Relaxed structures: I4/mmm In(001) on Pm-3n V3Sn(100)

9 cells of In(001) on 4 of V3Sn(100), with [010] along [010]; the film is strained by −0.7% and −0.7% in the plane and +1.8% along its normal. The learned potential PET-MAD placed the film on the substrate, for up to three pairs of terminations. DFT then relaxed up to 6 Å on each side of the interface, with the rest of the substrate held and the rest of the film rigid, and the same atoms of each slab alone.

The interface (In45Sn20V60), relaxed in r2SCAN+rVV10:
125
Lattice="9.8552 0 0 0 9.8552 0 0 0 35.84" pbc="T T F"
Sn 2.459 2.446 6.778
Sn 7.386 2.446 6.778
Sn 2.459 7.374 6.778
Sn 7.386 7.374 6.778
V 0.949 4.91 6.993
V 3.971 4.912 6.993
V 5.876 4.91 6.993
V 8.898 4.912 6.993
V 0.949 9.838 6.993
V 3.971 9.839 6.993
V 5.876 9.838 6.993
V 8.898 9.839 6.993
V 4.924 2.452 8.11
V 9.852 2.452 8.11
V 4.924 7.38 8.11
V 9.852 7.38 8.11
V 2.459 3.655 9.343
V 7.387 3.655 9.343
V 2.459 8.583 9.343
V 7.387 8.583 9.343
V 2.459 1.254 9.352
V 7.386 1.254 9.352
V 2.459 6.181 9.352
V 7.386 6.181 9.352
Sn 4.925 4.913 9.479
Sn 9.852 4.913 9.479
Sn 4.925 9.841 9.479
Sn 9.852 9.841 9.479
V -0.001 2.45 10.588
V 4.927 2.45 10.588
V -0.001 7.378 10.588
V 4.927 7.378 10.588
V 1.232 0 11.851
V 3.696 0 11.851
V 6.16 0 11.851
V 8.623 0 11.851
Sn 2.464 2.464 11.851
Sn 7.391 2.464 11.851
V 1.232 4.928 11.851
V 3.696 4.928 11.851
V 6.16 4.928 11.851
V 8.623 4.928 11.851
Sn 2.464 7.391 11.851
Sn 7.391 7.391 11.851
V 0.001 2.465 13.092
V 4.929 2.482 13.095
V 0 7.368 13.063
V 4.928 7.415 13.078
Sn 9.851 9.851 14.22
Sn 4.928 0.027 14.325
V 2.465 3.682 14.319
V 7.393 3.686 14.32
Sn 0.002 4.916 14.287
Sn 4.932 4.958 14.299
V 2.457 6.172 14.317
V 7.406 6.18 14.331
V 2.474 8.639 14.261
V 7.382 8.633 14.273
V 2.461 1.272 14.35
V 7.398 1.27 14.353
V 0.022 2.445 15.625
V 4.947 2.5 15.637
V 4.931 7.416 15.634
V 9.853 7.393 15.596
V 8.695 0.03 16.626
V 1.217 0.051 16.577
V 1.196 5.011 16.727
V 8.665 5.034 16.728
Sn 2.481 7.468 16.727
V 3.756 0.073 16.826
V 6.14 0.088 16.79
V 3.755 4.995 16.762
V 6.116 4.985 16.769
Sn 7.375 7.478 16.762
Sn 2.454 2.526 16.88
Sn 7.452 2.52 16.879
V 4.954 2.037 17.981
V 4.921 6.907 18.049
V 9.852 6.958 17.999
V 0.036 1.619 18.081
In 9.822 4.162 19.191
In 1.582 9.122 19.168
In 2.372 5.921 19.263
In 7.423 5.987 19.342
In 8.276 9.224 19.279
In 4.92 4.386 19.353
In 5.02 9.472 19.383
In 2.832 2.034 19.947
In 7.09 2.151 19.949
In 9.824 7.041 21.138
In 4.186 7.212 21.222
In 0.019 1.61 21.32
In 6.967 8.175 21.768
In 1.836 4.384 22.039
In 8.364 4.362 22.048
In 1.991 9.097 22.069
In 5.034 1.163 22.154
In 5.23 4.492 22.273
In 0.275 2.968 24.506
In 3.56 2.968 24.506
In 6.845 2.968 24.506
In 0.275 6.253 24.506
In 3.56 6.253 24.506
In 6.845 6.253 24.506
In 0.275 9.538 24.506
In 3.56 9.538 24.506
In 6.845 9.538 24.506
In 1.917 1.316 26.87
In 5.203 1.316 26.87
In 8.488 1.316 26.87
In 1.917 4.601 26.87
In 5.203 4.601 26.87
In 8.488 4.601 26.87
In 1.917 7.886 26.87
In 5.203 7.886 26.87
In 8.488 7.886 26.87
In 0.275 2.963 29.252
In 3.56 2.963 29.252
In 6.845 2.963 29.252
In 0.275 6.248 29.252
In 3.56 6.248 29.252
In 6.845 6.248 29.252
In 0.275 9.533 29.252
In 3.56 9.533 29.252
In 6.845 9.533 29.252

The strained slab of I4/mmm In(001) alone (In45), relaxed in r2SCAN+rVV10:
45
Lattice="9.8552 0 0 0 9.8552 0 0 0 23.04" pbc="T T F"
In 0.296 3.046 6.521
In 3.581 3.046 6.521
In 6.866 3.046 6.521
In 0.296 6.331 6.521
In 3.581 6.331 6.521
In 6.866 6.331 6.521
In 0.296 9.616 6.521
In 3.581 9.616 6.521
In 6.866 9.616 6.521
In 1.939 1.403 9.053
In 5.224 1.403 9.053
In 8.509 1.403 9.053
In 1.939 4.688 9.053
In 5.224 4.688 9.053
In 8.509 4.688 9.053
In 1.939 7.973 9.053
In 5.224 7.973 9.053
In 8.509 7.973 9.053
In 0.298 3.047 11.52
In 3.583 3.047 11.52
In 6.868 3.047 11.52
In 0.298 6.332 11.52
In 3.583 6.332 11.52
In 6.868 6.332 11.52
In 0.298 9.617 11.52
In 3.583 9.617 11.52
In 6.868 9.617 11.52
In 1.94 1.395 13.884
In 5.225 1.395 13.884
In 8.51 1.395 13.884
In 1.94 4.68 13.884
In 5.225 4.68 13.884
In 8.51 4.68 13.884
In 1.94 7.965 13.884
In 5.225 7.965 13.884
In 8.51 7.965 13.884
In 0.298 3.042 16.266
In 3.583 3.042 16.266
In 6.868 3.042 16.266
In 0.298 6.327 16.266
In 3.583 6.327 16.266
In 6.868 6.327 16.266
In 0.298 9.612 16.266
In 3.583 9.612 16.266
In 6.868 9.612 16.266

The interface (In45Sn20V60), relaxed in r2SCAN+rVV10:
125
Lattice="9.8552 0 0 0 9.8552 0 0 0 35.84" pbc="T T F"
V 4.902 2.463 6.549
V 9.83 2.463 6.549
V 4.902 7.391 6.549
V 9.83 7.391 6.549
Sn 0.005 4.926 7.475
Sn 4.933 4.926 7.475
Sn 0.005 9.854 7.475
Sn 4.933 9.854 7.475
V 2.467 1.407 7.625
V 7.395 1.407 7.625
V 2.467 3.518 7.615
V 7.395 3.518 7.615
V 2.467 6.334 7.625
V 7.395 6.334 7.625
V 2.467 8.445 7.615
V 7.395 8.445 7.615
V 0.009 2.462 8.739
V 4.937 2.462 8.739
V 0.009 7.39 8.739
V 4.937 7.39 8.739
V 1.228 0.002 10.059
V 3.714 0.003 10.054
V 6.156 0.002 10.059
V 8.641 0.003 10.054
Sn 2.473 2.466 10.105
Sn 7.401 2.466 10.105
V 1.228 4.93 10.059
V 3.714 4.931 10.054
V 6.156 4.93 10.059
V 8.641 4.931 10.054
Sn 2.473 7.393 10.105
Sn 7.401 7.393 10.105
V 0.009 2.465 11.303
V 4.936 2.465 11.303
V 0.009 7.392 11.303
V 4.936 7.392 11.303
Sn 0 0 12.515
Sn 4.928 0 12.515
V 2.464 1.232 12.515
V 7.391 1.232 12.515
V 2.464 3.696 12.515
V 7.391 3.696 12.515
Sn 0 4.928 12.515
Sn 4.928 4.928 12.515
V 2.464 6.16 12.515
V 7.391 6.16 12.515
V 2.464 8.623 12.515
V 7.391 8.623 12.515
V 4.925 2.464 13.748
V 0.002 2.464 13.76
V 0.003 7.391 13.765
V 4.936 7.391 13.767
Sn 2.461 2.463 14.946
Sn 7.391 2.463 14.928
V 1.234 -0.001 14.999
V 3.691 0.005 14.985
V 6.163 0.001 14.976
V 8.622 0.002 14.993
V 1.235 4.927 14.997
V 3.691 4.921 14.985
V 6.163 4.926 14.976
V 8.621 4.924 14.991
Sn 2.471 7.391 14.957
Sn 7.395 7.391 14.969
V 4.928 2.464 16.179
V 9.852 2.461 16.198
V 0 7.391 16.231
V 4.942 7.391 16.236
V 7.384 1.257 17.34
V 7.383 3.669 17.339
V 2.465 1.255 17.376
V 2.466 3.671 17.376
Sn 9.845 4.925 17.433
Sn 4.937 4.958 17.409
V 2.446 6.126 17.366
V 7.405 6.145 17.401
V 7.404 8.635 17.402
V 2.446 8.653 17.367
Sn 4.937 9.825 17.408
Sn 9.844 9.854 17.438
In 4.863 2.462 18.968
In 0.084 2.465 19.071
In 0.336 7.387 19.154
In 4.109 7.394 19.262
In 6.938 7.393 19.897
In 2.598 0.199 20.006
In 7.345 0.47 20.008
In 7.355 4.461 20.004
In 2.593 4.732 20.008
In 0.111 5.371 21.663
In 0.109 9.448 21.662
In 1.724 2.468 21.889
In 5.015 2.559 21.876
In 5.017 5.654 21.892
In 5.012 9.264 21.906
In 8.358 2.47 21.974
In 2.429 7.421 22.157
In 7.888 7.418 22.581
In 3.231 2.492 24.653
In 6.516 2.492 24.653
In 9.802 2.492 24.653
In 3.231 5.777 24.653
In 6.516 5.777 24.653
In 9.802 5.777 24.653
In 3.231 9.062 24.653
In 6.516 9.062 24.653
In 9.802 9.062 24.653
In 1.589 0.841 27.017
In 4.874 0.841 27.017
In 8.159 0.841 27.017
In 1.589 4.126 27.017
In 4.874 4.126 27.017
In 8.159 4.126 27.017
In 1.589 7.411 27.017
In 4.874 7.411 27.017
In 8.159 7.411 27.017
In 3.232 2.487 29.399
In 6.517 2.487 29.399
In 9.802 2.487 29.399
In 3.232 5.772 29.399
In 6.517 5.772 29.399
In 9.802 5.772 29.399
In 3.232 9.057 29.399
In 6.517 9.057 29.399
In 9.802 9.057 29.399
